Relaxed structures: Zr5Si3 on BAs(110)

The contact is strained to fit the semiconductor's face, in one or more orientations, and the learned potential PET-MAD chose the terminations. DFT then relaxed each cell, with the semiconductor's middle held.

A periodic cell with two interfaces (As39B38Si16Zr31), relaxed in r2SCAN:
124
Lattice="3.3845 4.7864 0 -6.769 4.7864 0 0.3099 1.5979 41.5646" pbc="T T T"
B -1.692 2.393 0
B 1.692 2.393 0
As -3.385 3.59 0
As 0 3.59 0
B -1.692 7.18 0
As -3.385 8.376 0
B -3.385 4.786 1.692
B 0 4.786 1.692
As -5.077 5.983 1.692
As -1.692 5.983 1.692
As 1.692 5.983 1.692
B -3.385 9.573 1.692
B -1.692 2.393 3.385
As -3.385 3.59 3.385
As 0 3.59 3.385
B -5.077 7.18 3.385
B -1.692 7.18 3.385
As -3.385 8.376 3.385
B -3.404 4.764 5.08
B 0.017 4.805 5.088
As -5.067 5.982 5.084
As -1.708 5.957 5.054
As 1.706 6.011 5.073
B -3.376 9.594 5.051
B -1.667 2.471 6.721
B -1.688 7.103 6.733
As -3.425 8.395 6.721
As -3.385 3.591 6.789
As 0.043 3.626 6.797
B -5.079 7.186 6.774
As -1.657 5.727 8.388
As 1.711 6.128 8.421
B 0.167 4.773 8.519
B 3.254 4.884 8.466
As -5.046 6.313 8.664
Zr -1.76 8.367 8.885
Zr -3.258 5.369 10.515
Zr 0.009 6.287 10.509
Zr 1.683 3.492 10.689
Zr -0.015 1.073 10.789
Si -1.144 3.717 11.447
Si -2.195 8.012 11.468
Si 1.272 5.556 12.817
Si -4.59 6.185 12.794
Zr -3.341 3.452 13.215
Zr -1.66 5.851 13.244
Zr 0.051 2.867 13.796
Zr -3.383 8.867 13.794
Si -1.74 4.103 15.476
Zr -4.117 5.801 15.456
Zr 0.785 5.934 15.463
Si -1.587 7.634 15.47
Zr 0.035 2.874 17.184
Zr -3.369 8.869 17.171
Zr -3.356 3.477 17.725
Zr -1.663 5.867 17.712
Si 1.234 5.612 18.11
Si -4.558 6.137 18.107
Si -1.181 3.74 19.583
Si -2.152 8.004 19.567
Zr 0.03 1.09 19.961
Zr 1.717 3.482 19.965
Zr -3.354 5.266 20.518
Zr 0.016 6.479 20.52
Zr -0.727 3.428 22.232
Si 1.803 5.234 22.221
Si -5.125 6.522 22.221
Zr -2.619 8.346 22.206
Zr -0.018 6.499 23.85
Zr -3.299 5.295 23.882
Zr -0.018 1.149 24.491
Zr 1.782 3.459 24.48
Si -2.106 8.085 24.845
Si -0.999 3.892 24.921
Si 1.074 5.516 26.24
Si -4.588 6.069 26.28
Zr 0.129 8.236 26.532
Zr -1.812 5.951 26.83
Zr -3.361 9.064 27.274
Zr 0.137 2.846 27.38
B -1.427 7.861 28.204
B -2.872 7.194 28.805
Zr 0.812 6.125 28.941
As -1.59 4.01 29.017
Zr -4.305 5.277 29.114
B 3.381 5.789 29.268
As -4.756 8.022 29.425
As -1.289 7.325 30.149
As -3.098 9.979 31.327
B 2.036 3.93 31.437
B -1.402 4.098 31.397
As 0.379 5.145 31.453
As -3.09 5.224 31.556
B -1.368 8.801 31.568
As -1.38 2.781 33.026
B 0.313 1.602 33.052
B 0.32 6.38 33.124
As -4.748 7.546 33.107
B -3.078 6.386 33.212
As -1.389 7.573 33.206
B -1.375 3.984 34.765
B 1.997 3.986 34.783
As -3.066 5.174 34.846
As 0.315 5.188 34.802
B -1.378 8.781 34.85
As -3.077 9.97 34.768
B 0.308 1.594 36.474
As -1.378 2.791 36.473
B -3.071 6.381 36.512
B 0.311 6.381 36.493
As -4.765 7.58 36.484
As -1.383 7.578 36.514
B -1.382 3.991 38.18
B 2.002 3.991 38.18
As -3.075 5.188 38.18
As 0.31 5.188 38.18
B -1.382 8.778 38.18
As -3.075 9.974 38.18
B 0.31 1.598 39.872
As -1.382 2.795 39.872
B -3.075 6.384 39.872
B 0.31 6.384 39.872
As -4.767 7.581 39.872
As -1.382 7.581 39.872
